Relaxed structures: P4/mmm TiAl(001) on Pm-3m ScPt3(100)

2 cells of TiAl(001) on 1 of ScPt3(100), with [1-10] along [010]; the film is strained by +0.1% and +0.1% in the plane and +0.0% along its normal. The learned potential PET-MAD placed the film on the substrate, for up to three pairs of terminations. DFT then relaxed up to 6 Å on each side of the interface, with the rest of the substrate held and the rest of the film rigid, and the same atoms of each slab alone.

The interface (6 Al, 9 Pt, 3 Sc and 6 Ti atoms), relaxed in r2SCAN+rVV10:
24
Lattice="3.9734 0 0 0 3.9734 0 0 0 35.84" pbc="T T F"
Sc 0 3.972 7.017
Pt 1.984 1.986 7.093
Pt 1.986 0.001 9.038
Pt 0.001 1.986 9.038
Pt 1.987 1.988 11.035
Sc 3.971 3.972 11.034
Pt 1.986 0 13.017
Pt 3.973 1.986 13.017
Pt 1.986 1.986 14.98
Sc 3.973 3.973 14.968
Pt 3.973 1.986 17.049
Pt 1.986 3.972 17.049
Ti 1.986 1.985 18.93
Ti 3.973 3.972 18.854
Al 0 1.985 20.916
Al 1.986 3.972 20.916
Ti 1.986 1.985 22.956
Ti 0 3.972 22.985
Al 3.973 1.985 24.967
Al 1.986 3.972 24.967
Ti 1.988 1.985 27.002
Ti 0.001 3.972 27.002
Al 0 1.986 28.909
Al 1.987 3.973 28.909

The strained slab of P4/mmm TiAl(001) alone (6 Al and 6 Ti atoms), relaxed in r2SCAN+rVV10:
12
Lattice="3.9734 0 0 0 3.9734 0 0 0 23.04" pbc="T T F"
Ti 1.988 1.982 6.534
Ti 0.002 3.969 6.534
Al 0.001 1.982 8.467
Al 1.988 3.969 8.467
Ti 1.988 1.982 10.508
Ti 0.001 3.969 10.508
Al 0.001 1.982 12.518
Al 1.988 3.969 12.518
Ti 1.99 1.982 14.554
Ti 0.003 3.969 14.554
Al 0.002 1.983 16.461
Al 1.989 3.97 16.461

The interface (6 Al, 9 Pt, 3 Sc and 6 Ti atoms), relaxed in r2SCAN+rVV10:
24
Lattice="3.9734 0 0 0 3.9734 0 0 0 35.84" pbc="T T F"
Sc 0 3.972 7.114
Pt 1.984 1.986 7.19
Pt 1.986 0.001 9.135
Pt 0.001 1.986 9.135
Pt 1.987 1.988 11.132
Sc 3.971 3.972 11.131
Pt 1.986 0 13.109
Pt 0 1.987 13.109
Sc 0 0 15.076
Pt 1.987 1.987 15.088
Pt 1.987 0 17.157
Pt 0 1.987 17.157
Al 0.001 0 18.815
Al 1.987 1.987 18.8
Ti 1.988 0 20.793
Ti 0.001 1.987 20.793
Al 0.001 0 22.843
Al 1.988 1.987 22.84
Ti 1.988 0 24.872
Ti 0.001 1.987 24.872
Al 0 0.003 26.888
Al 1.987 1.99 26.888
Ti 3.971 1.985 28.804
Ti 1.984 3.972 28.804

The strained slab of P4/mmm TiAl(001) alone (6 Al and 6 Ti atoms), relaxed in r2SCAN+rVV10:
12
Lattice="3.9734 0 0 0 3.9734 0 0 0 23.04" pbc="T T F"
Al 0.004 0 6.57
Al 1.991 1.987 6.57
Ti 1.991 0 8.46
Ti 0.004 1.987 8.46
Al 0.004 0 10.517
Al 1.991 1.987 10.517
Ti 1.991 0 12.531
Ti 0.005 1.987 12.531
Al 0.004 0.003 14.546
Al 1.99 1.99 14.546
Ti 0.001 1.985 16.463
Ti 1.988 3.972 16.463
